Relaxed structures from a DFT study of a Si dangling bond (backed by three O) near the interface of SiO2 on Si0.5Ge0.5(001) strained to Si

They can include metastable forms and reference structures, such as a clean host or a free molecule. Learned potentials proposed many of the starting structures, and made any amorphous part.

A reaction's end (ClGe44H6O69Si89, net moment 1 μB), relaxed in r2SCAN:
209
Lattice="10.8886 0 0 0 10.8886 0 0.5626 0.159 30.5215" pbc="T T T"
Si 1.761 0.998 0.119
O 2.89 8.169 0.15
O 8.429 2.667 0.258
Si 4.373 4.136 0.641
Si 1.707 7.099 0.592
Si 7.314 1.553 0.747
Si 9.14 9.096 0.735
Si 3.989 9.302 0.665
Si 9.515 3.76 0.845
Si 7.517 7.329 0.769
Si 2.798 5.401 1.883
Si 2.821 0.022 1.988
Ge 5.742 2.806 2.033
Si 8.355 5.481 2.002
Ge 0.146 8.244 1.958
Ge 5.65 8.196 1.986
Si 8.285 10.817 2.106
Ge 0.134 2.649 2.253
Ge 4.209 6.755 3.329
Ge 4.235 1.407 3.351
Si 1.549 4.109 3.433
Ge 9.73 6.803 3.434
Si 1.49 9.582 3.41
Si 7.04 4.159 3.468
Si 6.897 9.558 3.496
Ge 9.626 1.248 3.562
Si 2.881 8.199 4.735
Si 2.912 2.779 4.802
Ge 5.574 5.428 4.841
Si 8.325 8.201 4.807
Si 8.332 2.768 4.859
Ge 0.181 5.423 4.88
Ge 0.154 10.81 4.942
Ge 5.539 10.909 4.87
Ge 1.563 1.391 6.226
Ge 1.584 6.846 6.229
Ge 6.988 6.829 6.227
Si 4.164 9.52 6.22
Ge 6.97 1.4 6.257
Si 4.215 4.088 6.256
Si 9.675 4.072 6.263
Si 9.627 9.488 6.291
Si 2.885 5.438 7.649
Si 8.311 5.412 7.629
Ge 5.587 8.22 7.634
Si 2.849 10.861 7.634
Ge 0.174 2.749 7.671
Ge 5.598 2.777 7.677
Ge 0.162 8.181 7.666
Si 8.3 10.873 7.653
Ge 4.189 1.361 9.028
Ge 9.66 6.769 9.043
Ge 9.647 1.357 9.073
Si 1.56 4.092 9.059
Si 6.997 4.102 9.074
Ge 4.218 6.818 9.069
Si 1.524 9.541 9.064
Si 6.958 9.553 9.059
Si 8.308 8.175 10.402
Si 2.896 2.753 10.455
Si 8.319 2.761 10.483
Ge 5.614 5.427 10.484
Ge 11.045 5.386 10.465
Si 2.868 8.217 10.464
Ge 5.562 10.895 10.458
Ge 11.035 10.854 10.491
Si 9.605 9.486 11.825
Ge 1.571 1.369 11.867
Ge 6.924 1.408 11.883
Si 4.231 4.078 11.877
Si 9.675 4.071 11.898
Ge 1.552 6.785 11.855
Ge 7.018 6.823 11.881
Si 4.182 9.577 11.871
Ge 10.966 8.119 13.217
Ge 5.597 8.25 13.215
Si 8.228 10.808 13.182
Ge 11.08 2.734 13.281
Si 2.919 5.417 13.267
Si 8.352 5.422 13.299
Si 2.875 10.895 13.333
Ge 5.573 2.8 13.381
Ge 9.611 1.25 14.512
Ge 4.279 6.853 14.637
Si 1.466 9.446 14.561
Si 1.603 4.082 14.67
Si 6.927 9.543 14.685
Ge 4.184 1.403 14.833
Si 7.031 4.152 14.754
Ge 9.654 6.782 14.774
Si 10.943 10.722 15.868
Si 8.386 2.661 15.976
Si 2.808 8.169 15.974
Ge 11.137 5.387 16.111
Ge 5.827 5.711 16.133
Si 8.28 8.24 16.096
Si 3.035 2.998 16.234
Ge 5.628 10.894 16.186
O 1.094 0.897 16.559
Si 10.091 3.603 17.264
Si 7.328 1.169 17.432
Si 4.244 4.604 17.374
Si 1.839 6.585 17.411
Si 3.984 9.607 17.357
Si 9.454 9.756 17.387
Si 0.818 1.991 17.724
O 2.311 2.648 17.724
Ge 6.96 7.181 17.787
O 3.079 5.638 17.923
O 8.423 10.931 17.926
H 3.071 10.556 18.055
H 9.658 3.993 18.618
O 6.826 2.014 18.736
O 5.029 3.979 18.657
O 1.126 7.213 18.734
O 10.011 8.965 18.716
Si 5.344 8.553 18.882
O 0.355 1.159 19.035
Si 6.338 3.405 19.405
O 7.56 4.481 19.45
O 9.613 6.416 19.488
Si 10.654 7.672 19.467
Si 8.03 6.033 19.677
O 5.945 9.842 19.727
O 4.746 7.525 20.022
Si 10.946 1.211 20.621
O 5.868 3.094 20.904
O 9.354 1.149 20.97
O 11.061 8.135 20.963
O 0.682 2.595 21.138
Si 5.655 10.393 21.229
O 4.666 0.776 21.3
O 7.767 6.339 21.267
O 0.732 10.77 21.275
O 3.269 2.955 21.498
Si 4.559 7.66 21.63
Si 4.725 2.332 21.747
O 7.062 10.868 21.84
O 1.605 4.957 21.86
Si 10.962 9.435 21.923
Si 1.791 3.338 22.039
O 3.031 7.271 21.986
Si 8.613 0.251 22.111
O 4.949 9.18 22.051
O 9.384 9.718 22.183
O 5.505 6.639 22.439
Si 7.003 6.099 22.685
Si 2.334 6.057 22.794
O 6.992 4.537 23.132
O 5.198 2.526 23.287
O 0.815 9.142 23.324
O 8.735 1.011 23.524
O 1.516 2.825 23.543
O 3.483 5.234 23.587
O 1.336 6.644 23.913
O 7.629 6.951 23.913
Si 6.201 3.502 24.109
H 1.975 3.223 24.29
Si 0.64 7.995 24.446
O 9.982 7.681 24.661
Si 8.098 1.224 24.985
O 7.195 2.566 24.966
Si 3.919 5.131 25.129
O 5.345 4.385 25.166
Si 8.563 7.201 25.209
O 7.218 10.799 25.396
O 2.747 4.219 25.79
O 4.03 6.595 25.794
O 1.262 8.458 25.853
Cl 2.894 10.923 25.882
O 9.335 1.47 25.993
O 8.724 5.814 26.044
O 8.005 8.38 26.18
O 5.485 8.809 26.203
Si 6.915 9.562 26.409
O 0.753 2.732 26.671
Si 4.556 7.668 26.89
Si 2.078 9.364 26.9
Si 10.155 2.252 27.135
Si 2.039 3.605 27.105
O 9.348 3.615 27.516
Si 8.969 5.197 27.523
O 3.267 8.441 27.516
O 3.121 2.673 27.848
O 5.315 4.132 27.945
O 6.951 10.201 27.902
O 5.381 6.823 28.008
O 1.087 9.937 28.033
O 1.641 4.843 28.055
O 10.18 6.041 28.23
O 10.337 1.167 28.331
O 5.376 1.44 28.286
O 7.599 5.379 28.356
Si 4.567 2.815 28.543
Si 6.011 5.449 28.604
Si 6.207 0.237 29.003
Si 10.999 10.754 29.043
Si 0.606 5.561 29.06
H 3.203 0.744 29.522
O 9.902 9.734 29.672
O 1.426 6.758 29.782
O 7.306 0.961 29.937
H 7.745 7.267 29.867
O 5.236 10.162 29.872
O 4.39 3.117 30.135
O 10.98 4.474 30.13
O 5.721 5.388 30.205
O 0.918 0.359 30.352
H 2.069 2.601 30.515

A reaction's end (ClGe44H6O69Si89, net moment 1 μB), relaxed in r2SCAN:
209
Lattice="10.8886 0 0 0 10.8886 0 0.5626 0.159 30.5215" pbc="T T T"
O 2.859 8.143 0.143
O 8.377 2.65 0.256
Si 4.393 4.14 0.645
Si 1.685 7.07 0.592
Si 3.932 9.304 0.631
Si 1.311 1.221 0.711
Si 7.277 1.529 0.77
Si 9.447 3.767 0.837
Si 7.492 7.334 0.771
Si 9.118 9.095 0.77
Si 2.794 5.387 1.879
Si 8.311 5.48 1.997
Ge 0.132 8.222 1.965
Ge 5.613 8.216 1.953
Si 2.807 10.863 2.006
Ge 5.718 2.789 2.056
Si 8.266 10.814 2.137
Ge 0.103 2.62 2.179
Ge 4.199 6.755 3.317
Ge 4.213 1.377 3.363
Si 1.528 4.071 3.401
Ge 9.708 6.781 3.431
Si 1.486 9.54 3.434
Si 7.02 4.148 3.478
Si 6.868 9.542 3.497
Ge 9.617 1.257 3.568
Si 2.886 2.756 4.794
Ge 5.555 5.425 4.837
Si 2.872 8.167 4.75
Si 8.302 8.182 4.799
Si 8.32 2.757 4.864
Ge 0.167 5.387 4.856
Ge 0.144 10.799 4.934
Ge 5.523 10.89 4.88
Ge 1.547 1.374 6.23
Si 4.193 4.075 6.241
Ge 1.566 6.807 6.22
Ge 6.972 6.816 6.229
Si 4.149 9.502 6.227
Ge 6.96 1.386 6.253
Si 9.662 4.06 6.266
Si 9.609 9.476 6.277
Si 2.869 5.415 7.646
Si 8.3 5.402 7.627
Ge 0.148 8.163 7.647
Ge 5.576 8.207 7.638
Si 2.837 10.847 7.635
Si 8.289 10.859 7.648
Ge 0.16 2.736 7.671
Ge 5.584 2.767 7.663
Ge 4.18 1.352 9.02
Ge 9.649 6.761 9.037
Ge 9.634 1.343 9.07
Si 1.548 4.076 9.059
Si 6.984 4.09 9.066
Ge 4.204 6.803 9.064
Si 1.508 9.523 9.054
Si 6.948 9.543 9.058
Si 8.301 8.166 10.399
Si 2.889 2.741 10.451
Si 8.307 2.751 10.476
Ge 5.604 5.415 10.478
Ge 11.035 5.378 10.458
Si 2.856 8.205 10.456
Ge 11.024 10.839 10.484
Ge 5.553 10.889 10.452
Ge 1.542 6.776 11.85
Si 9.596 9.477 11.823
Ge 1.563 1.355 11.859
Ge 6.915 1.401 11.878
Si 4.223 4.069 11.873
Si 9.665 4.063 11.888
Ge 7.009 6.813 11.874
Si 4.172 9.569 11.86
Ge 10.961 8.113 13.213
Ge 5.591 8.246 13.204
Si 8.221 10.804 13.177
Ge 11.073 2.727 13.27
Si 2.913 5.411 13.26
Si 8.346 5.415 13.29
Si 2.868 10.887 13.326
Ge 5.565 2.793 13.378
Ge 9.607 1.246 14.504
Ge 4.274 6.85 14.625
Si 1.462 9.44 14.556
Si 1.595 4.075 14.661
Si 7.026 4.147 14.746
Si 6.918 9.54 14.678
Ge 4.177 1.394 14.828
Ge 9.647 6.776 14.767
Si 10.941 10.72 15.86
Si 8.383 2.658 15.969
Si 2.808 8.167 15.968
Ge 11.133 5.384 16.102
Ge 5.825 5.713 16.12
Si 8.276 8.24 16.084
Si 3.028 2.992 16.223
Ge 5.621 10.888 16.185
O 1.092 0.891 16.557
Si 10.089 3.601 17.255
Si 7.325 1.166 17.424
Si 4.241 4.603 17.355
Si 1.839 6.581 17.398
Si 3.98 9.6 17.363
Si 9.451 9.756 17.375
Si 0.816 1.991 17.716
O 2.309 2.646 17.716
Ge 6.955 7.186 17.776
O 3.078 5.633 17.912
O 8.421 10.929 17.92
H 3.064 10.549 18.056
O 5.032 3.975 18.634
H 9.664 3.988 18.611
O 6.829 2.014 18.731
O 1.132 7.215 18.72
O 10.014 8.967 18.703
Si 5.349 8.554 18.89
O 11.234 1.168 19.031
Si 6.349 3.417 19.377
O 7.57 4.49 19.418
O 9.62 6.422 19.474
Si 10.662 7.677 19.454
Si 8.036 6.042 19.654
O 5.957 9.851 19.724
O 4.772 7.531 20.046
Si 10.954 1.234 20.62
O 5.88 3.131 20.883
O 11.077 8.146 20.945
O 9.365 1.186 20.992
O 0.705 2.622 21.113
O 7.766 6.345 21.242
Si 5.67 10.413 21.221
O 4.678 0.8 21.278
O 0.734 10.788 21.27
O 3.283 2.981 21.522
Si 4.743 2.357 21.712
Si 4.585 7.678 21.654
O 7.067 10.909 21.835
O 1.623 4.989 21.862
Si 10.964 9.445 21.904
Si 1.792 3.369 22.036
O 3.061 7.289 22.017
Si 8.624 0.261 22.112
O 4.969 9.207 22.055
O 9.379 9.719 22.139
O 5.538 6.67 22.475
Si 7.04 6.122 22.68
Si 2.346 6.078 22.817
O 7.028 4.556 23.129
O 5.253 2.531 23.256
O 0.799 9.161 23.311
O 8.761 0.973 23.548
O 1.477 2.857 23.531
O 3.48 5.237 23.613
O 1.337 6.675 23.92
O 7.716 6.968 23.882
Si 6.251 3.517 24.102
H 4.381 1.371 24.32
H 1.973 3.18 24.29
Si 0.674 8.042 24.467
O 10.027 7.731 24.768
Si 8.113 1.199 25.003
O 7.228 2.558 24.951
Cl 3.666 0.651 25.136
O 5.364 4.366 25.152
Si 3.932 5.109 25.151
Si 8.589 7.214 25.224
O 7.207 10.793 25.412
O 2.781 4.178 25.815
O 4.051 6.562 25.83
O 1.373 8.549 25.817
O 9.336 1.426 26.031
O 8.72 5.807 26.035
O 7.966 8.366 26.186
O 5.448 8.812 26.215
Si 6.884 9.554 26.42
O 0.779 2.671 26.655
Si 4.558 7.648 26.922
Si 2.127 9.391 26.984
Si 10.18 2.223 27.148
Si 2.054 3.55 27.115
O 9.386 3.602 27.492
Si 8.984 5.179 27.507
O 3.264 8.366 27.591
O 3.122 2.623 27.886
O 5.297 4.154 27.931
O 6.921 10.183 27.919
O 5.439 6.829 28.018
O 1.627 4.781 28.064
O 1.041 9.859 28.106
O 10.192 6.033 28.203
O 5.397 1.459 28.277
O 10.376 1.174 28.376
O 7.621 5.331 28.356
Si 4.58 2.824 28.542
Si 6.035 5.443 28.608
Si 6.168 0.229 29.004
Si 0.595 5.525 29.053
Si 11.004 10.745 29.097
O 9.866 9.765 29.718
O 1.415 6.711 29.785
O 5.109 10.2 29.823
H 7.756 7.273 29.86
O 7.258 0.9 29.986
O 4.436 3.13 30.13
O 10.924 4.452 30.116
H 2.441 2.278 30.231
O 5.757 5.386 30.213
O 0.953 0.309 30.399

A reaction's end (ClGe44H6O69Si89, net moment 1 μB), relaxed in r2SCAN:
209
Lattice="10.8886 0 0 0 10.8886 0 0.5626 0.159 30.5215" pbc="T T T"
O 2.864 8.159 0.132
O 8.384 2.667 0.246
Si 4.404 4.151 0.643
Si 1.691 7.088 0.591
Si 3.939 9.318 0.624
Si 1.332 1.24 0.711
Si 9.149 9.106 0.746
Si 7.285 1.544 0.757
Si 9.456 3.78 0.833
Si 7.51 7.351 0.758
Si 2.798 5.394 1.872
Ge 5.625 8.226 1.94
Si 8.322 5.495 1.992
Ge 0.145 8.235 1.972
Si 2.82 10.875 2.008
Ge 5.731 2.803 2.054
Si 8.28 10.822 2.113
Ge 0.106 2.626 2.176
Ge 4.209 6.764 3.307
Ge 4.227 1.389 3.362
Si 1.535 4.078 3.396
Ge 9.718 6.79 3.43
Si 1.498 9.555 3.437
Si 7.032 4.162 3.476
Si 6.883 9.551 3.482
Ge 9.62 1.262 3.561
Si 2.883 8.174 4.747
Si 2.893 2.764 4.791
Ge 5.562 5.434 4.832
Si 8.31 8.191 4.795
Si 8.328 2.764 4.861
Ge 0.176 5.394 4.854
Ge 0.149 10.809 4.933
Ge 5.539 10.896 4.873
Ge 1.554 1.382 6.228
Si 4.201 4.083 6.239
Ge 1.575 6.814 6.217
Ge 6.979 6.824 6.225
Si 4.162 9.509 6.222
Ge 6.969 1.393 6.252
Si 9.67 4.065 6.264
Si 9.617 9.483 6.275
Si 2.876 5.421 7.646
Si 8.305 5.407 7.624
Ge 0.155 8.167 7.645
Ge 5.583 8.213 7.638
Si 2.845 10.852 7.631
Si 8.296 10.864 7.648
Ge 0.167 2.742 7.671
Ge 5.59 2.772 7.661
Ge 4.186 1.356 9.02
Ge 9.655 6.765 9.036
Ge 9.641 1.347 9.07
Si 1.555 4.081 9.06
Si 6.99 4.095 9.065
Ge 4.211 6.808 9.064
Si 1.516 9.527 9.051
Si 6.955 9.548 9.058
Si 8.306 8.169 10.4
Si 2.894 2.744 10.452
Si 8.312 2.754 10.476
Ge 5.609 5.418 10.478
Ge 11.039 5.381 10.46
Si 2.861 8.208 10.456
Ge 11.031 10.841 10.483
Ge 5.558 10.891 10.453
Si 9.602 9.479 11.824
Ge 1.567 1.357 11.861
Ge 6.92 1.402 11.88
Si 4.228 4.071 11.874
Si 9.669 4.065 11.89
Ge 1.546 6.779 11.851
Ge 7.014 6.815 11.875
Si 4.176 9.57 11.863
Ge 10.965 8.114 13.216
Ge 5.593 8.246 13.207
Si 8.225 10.803 13.18
Ge 11.075 2.725 13.273
Si 2.915 5.411 13.261
Si 8.348 5.414 13.293
Si 2.871 10.887 13.329
Ge 5.568 2.793 13.379
Ge 9.609 1.244 14.51
Ge 4.276 6.849 14.63
Si 1.464 9.44 14.561
Si 1.598 4.074 14.662
Si 7.028 4.144 14.749
Si 6.923 9.538 14.681
Ge 4.18 1.394 14.83
Ge 9.649 6.776 14.77
Si 10.941 10.716 15.868
Si 8.382 2.655 15.975
Si 2.809 8.166 15.973
Ge 11.135 5.38 16.104
Ge 5.824 5.706 16.124
Si 8.275 8.233 16.091
Si 3.029 2.991 16.226
Ge 5.626 10.888 16.186
O 1.089 0.887 16.568
Si 10.088 3.6 17.259
Si 7.325 1.164 17.434
Si 4.242 4.597 17.363
Si 1.839 6.577 17.402
Si 3.986 9.601 17.363
Si 9.449 9.748 17.384
Si 0.815 1.99 17.725
O 2.308 2.645 17.718
Ge 6.955 7.172 17.781
O 3.078 5.63 17.915
O 8.422 10.926 17.925
H 3.071 10.55 18.058
O 5.029 3.968 18.642
H 9.657 3.99 18.613
O 6.824 2.005 18.742
O 1.125 7.205 18.725
O 10.009 8.957 18.712
Si 5.348 8.543 18.886
O 0.351 1.172 19.044
Si 6.335 3.402 19.399
O 7.559 4.476 19.44
O 9.612 6.407 19.478
Si 10.653 7.662 19.459
Si 8.028 6.027 19.669
O 5.97 9.824 19.731
O 4.747 7.52 20.029
Si 10.947 1.209 20.63
O 5.858 3.113 20.9
O 9.356 1.147 20.988
O 11.064 8.121 20.956
O 0.687 2.586 21.162
Si 5.671 10.388 21.226
O 4.693 0.78 21.266
O 7.767 6.335 21.259
O 0.729 10.756 21.264
O 3.272 2.94 21.535
Si 4.565 7.658 21.638
Si 4.737 2.326 21.75
O 1.617 4.954 21.873
Si 10.963 9.42 21.914
O 7.068 10.863 21.857
O 3.04 7.266 22.005
O 4.952 9.182 22.05
Si 8.622 0.238 22.125
Si 1.792 3.334 22.063
O 9.385 9.7 22.175
O 5.514 6.64 22.447
Si 7.014 6.098 22.682
Si 2.343 6.051 22.813
H 2.786 0.351 23.124
O 7.009 4.536 23.131
O 5.236 2.504 23.283
O 0.815 9.132 23.316
O 8.762 0.978 23.547
O 1.492 2.847 23.572
O 3.487 5.224 23.608
O 1.344 6.643 23.93
O 7.648 6.956 23.903
Si 6.229 3.491 24.106
H 1.975 3.221 24.317
Si 0.649 7.999 24.453
O 9.993 7.686 24.687
Si 8.121 1.211 25.004
O 7.234 2.564 24.965
Si 3.94 5.11 25.145
O 5.366 4.366 25.162
Si 8.568 7.2 25.21
O 7.224 10.799 25.419
O 2.78 4.193 25.817
O 4.052 6.572 25.814
O 1.282 8.488 25.846
Cl 2.945 10.938 25.935
O 9.351 1.441 26.027
O 8.719 5.803 26.032
O 8 8.371 26.187
O 5.482 8.807 26.189
Si 6.911 9.555 26.418
O 0.773 2.718 26.675
Si 4.568 7.664 26.893
Si 2.1 9.369 26.913
Si 2.056 3.586 27.127
Si 10.178 2.243 27.152
O 9.364 3.608 27.51
Si 8.977 5.189 27.509
O 3.274 8.424 27.521
O 3.128 2.656 27.892
O 5.304 4.173 27.929
O 6.924 10.181 27.919
O 5.414 6.849 28.019
O 1.113 9.941 28.049
O 1.648 4.824 28.072
O 10.191 6.041 28.2
O 5.401 1.471 28.252
O 10.384 1.186 28.373
O 7.614 5.368 28.354
Si 4.593 2.84 28.537
Si 6.029 5.467 28.607
Si 6.171 0.243 28.992
Si 0.596 5.55 29.055
Si 11.049 10.766 29.072
O 9.939 9.751 29.689
O 1.404 6.747 29.786
H 7.77 7.284 29.848
O 5.108 10.224 29.816
O 7.26 0.921 29.97
O 4.47 3.13 30.128
O 10.939 4.469 30.116
O 5.753 5.409 30.211
H 2.467 2.316 30.252
O 1.002 0.327 30.37

A reaction's end (ClGe44H6O69Si89, net moment 1 μB), relaxed in r2SCAN:
209
Lattice="10.8886 0 0 0 10.8886 0 0.5626 0.159 30.5215" pbc="T T T"
O 2.858 8.155 0.154
O 8.367 2.66 0.28
Si 4.395 4.131 0.601
Si 1.686 7.072 0.57
Si 3.937 9.316 0.612
Si 1.304 1.226 0.683
Si 9.121 9.101 0.745
Si 7.278 1.529 0.776
Si 9.432 3.783 0.849
Si 7.489 7.338 0.759
Si 2.803 5.386 1.862
Ge 5.613 8.223 1.945
Ge 5.705 2.792 2.049
Si 8.294 5.492 2.012
Ge 0.128 8.222 1.955
Si 2.808 10.878 1.992
Si 8.279 10.813 2.14
Ge 0.107 2.626 2.169
Ge 4.197 6.758 3.3
Ge 4.209 1.382 3.356
Si 1.53 4.078 3.385
Ge 9.706 6.789 3.427
Si 1.484 9.547 3.411
Si 7.003 4.151 3.472
Si 6.869 9.544 3.488
Ge 9.624 1.267 3.559
Si 2.868 8.172 4.744
Si 2.879 2.761 4.794
Ge 0.168 5.391 4.85
Ge 5.547 5.434 4.839
Si 8.3 8.187 4.805
Si 8.313 2.762 4.863
Ge 0.146 10.8 4.931
Ge 5.522 10.895 4.875
Ge 1.542 1.377 6.225
Ge 6.954 1.389 6.249
Si 4.186 4.083 6.235
Ge 1.561 6.812 6.212
Ge 6.966 6.819 6.227
Si 4.147 9.508 6.218
Si 9.659 4.068 6.257
Si 9.607 9.485 6.272
Si 8.297 5.408 7.631
Ge 0.144 8.166 7.649
Ge 5.568 8.211 7.643
Si 2.835 10.852 7.639
Ge 0.152 2.74 7.673
Ge 5.577 2.773 7.665
Si 2.863 5.422 7.652
Si 8.284 10.866 7.655
Ge 4.173 1.361 9.021
Ge 9.642 6.769 9.038
Ge 9.627 1.351 9.072
Si 1.54 4.081 9.057
Si 6.976 4.096 9.063
Ge 4.197 6.809 9.066
Si 1.502 9.528 9.051
Si 6.941 9.548 9.057
Si 8.292 8.172 10.409
Si 2.879 2.747 10.461
Si 8.296 2.757 10.485
Ge 5.598 5.422 10.487
Ge 11.028 5.386 10.466
Si 2.847 8.21 10.465
Ge 11.018 10.845 10.491
Ge 5.547 10.896 10.459
Si 9.588 9.485 11.829
Ge 1.552 1.361 11.865
Ge 6.904 1.408 11.885
Si 4.215 4.074 11.877
Si 9.654 4.071 11.89
Ge 1.533 6.783 11.855
Ge 7 6.82 11.882
Si 4.162 9.578 11.862
Ge 10.952 8.119 13.225
Ge 5.579 8.255 13.215
Si 8.209 10.81 13.188
Ge 11.055 2.73 13.28
Si 2.904 5.418 13.269
Si 8.337 5.42 13.303
Si 2.86 10.894 13.337
Ge 5.555 2.797 13.392
Ge 9.586 1.255 14.517
Ge 4.263 6.857 14.632
Si 1.453 9.449 14.565
Si 1.579 4.081 14.66
Si 6.905 9.55 14.69
Ge 4.167 1.395 14.839
Si 7.014 4.155 14.758
Ge 9.635 6.785 14.776
Si 10.929 10.732 15.871
Si 8.364 2.664 15.992
Si 2.801 8.175 15.976
Ge 11.121 5.386 16.108
Ge 5.818 5.728 16.128
Si 8.261 8.247 16.094
Si 3.013 3.001 16.224
Ge 5.607 10.89 16.21
O 1.078 0.915 16.546
Si 10.077 3.609 17.267
Si 4.234 4.606 17.353
Si 1.829 6.586 17.4
Si 3.972 9.593 17.389
Si 9.44 9.763 17.386
Si 7.306 1.175 17.46
Si 0.805 1.998 17.729
O 2.297 2.658 17.71
Ge 6.953 7.187 17.787
O 3.069 5.639 17.9
O 8.409 10.935 17.92
H 3.043 10.549 18.053
O 5.029 3.962 18.605
H 9.646 4.004 18.617
O 1.119 7.222 18.71
O 10.001 8.957 18.692
O 6.815 2.014 18.762
Si 5.352 8.554 18.921
O 11.213 1.168 19.023
Si 6.314 3.416 19.417
O 7.546 4.487 19.413
O 9.612 6.411 19.446
Si 10.648 7.672 19.457
Si 8.033 6.027 19.667
O 5.962 9.86 19.713
O 4.806 7.514 20.064
Si 10.964 1.252 20.631
O 5.814 3.176 20.902
O 11.059 8.145 20.937
O 9.372 1.216 20.998
O 0.737 2.64 21.077
O 4.698 0.838 21.201
O 7.781 6.346 21.241
Si 5.661 10.444 21.216
O 0.723 10.782 21.241
O 3.271 2.992 21.608
Si 4.605 7.689 21.682
Si 4.723 2.349 21.793
O 7.07 10.928 21.813
O 1.599 5.005 21.913
Si 10.95 9.451 21.897
O 3.084 7.272 22.011
O 4.97 9.227 22.034
Si 8.62 0.279 22.106
Si 1.772 3.379 22.097
O 9.364 9.73 22.109
O 5.593 6.724 22.514
Si 7.083 6.143 22.705
Si 2.372 6.076 22.851
O 7.073 4.589 23.165
O 5.361 2.519 23.266
O 0.76 9.148 23.297
O 8.762 0.972 23.548
O 1.424 3.003 23.611
O 3.539 5.252 23.605
H 1.877 2.171 23.934
O 7.829 7.004 23.858
O 1.423 6.72 23.982
Cl 3.017 0.592 24.115
Si 6.291 3.517 24.119
Si 0.742 8.088 24.504
O 10.12 7.728 24.901
Si 8.139 1.218 25.009
O 7.304 2.602 24.991
Si 3.981 5.127 25.141
O 5.403 4.369 25.169
Si 8.648 7.225 25.237
O 7.231 10.82 25.441
O 4.153 6.604 25.777
O 1.471 8.7 25.79
O 2.834 4.304 25.902
O 9.383 1.403 26.029
O 8.714 5.803 26.037
O 7.982 8.369 26.183
O 5.465 8.865 26.257
Si 6.918 9.568 26.424
O 0.815 2.672 26.648
H 2.941 10.646 26.653
Si 4.593 7.657 26.912
Si 2.221 9.436 27.014
Si 10.224 2.216 27.128
Si 2.094 3.547 27.089
O 9.413 3.586 27.495
Si 9.009 5.161 27.49
O 3.286 8.324 27.602
O 3.17 2.587 27.831
O 5.35 4.139 27.93
O 6.983 10.172 27.944
O 5.479 6.826 28.012
O 1.096 9.842 28.137
O 1.658 4.693 28.155
O 10.232 6.015 28.172
O 5.444 1.452 28.269
O 10.419 1.173 28.375
O 7.666 5.323 28.382
Si 4.609 2.812 28.502
Si 6.074 5.439 28.588
Si 6.2 0.219 28.992
Si 0.612 5.509 29.045
Si 11.034 10.733 29.078
O 9.878 9.762 29.705
O 1.424 6.712 29.776
O 5.123 10.201 29.814
H 7.753 7.262 29.853
O 7.265 0.883 30.014
O 4.438 3.118 30.101
H 2.424 2.275 30.188
O 10.899 4.505 30.158
O 5.775 5.381 30.202
O 0.938 0.292 30.426
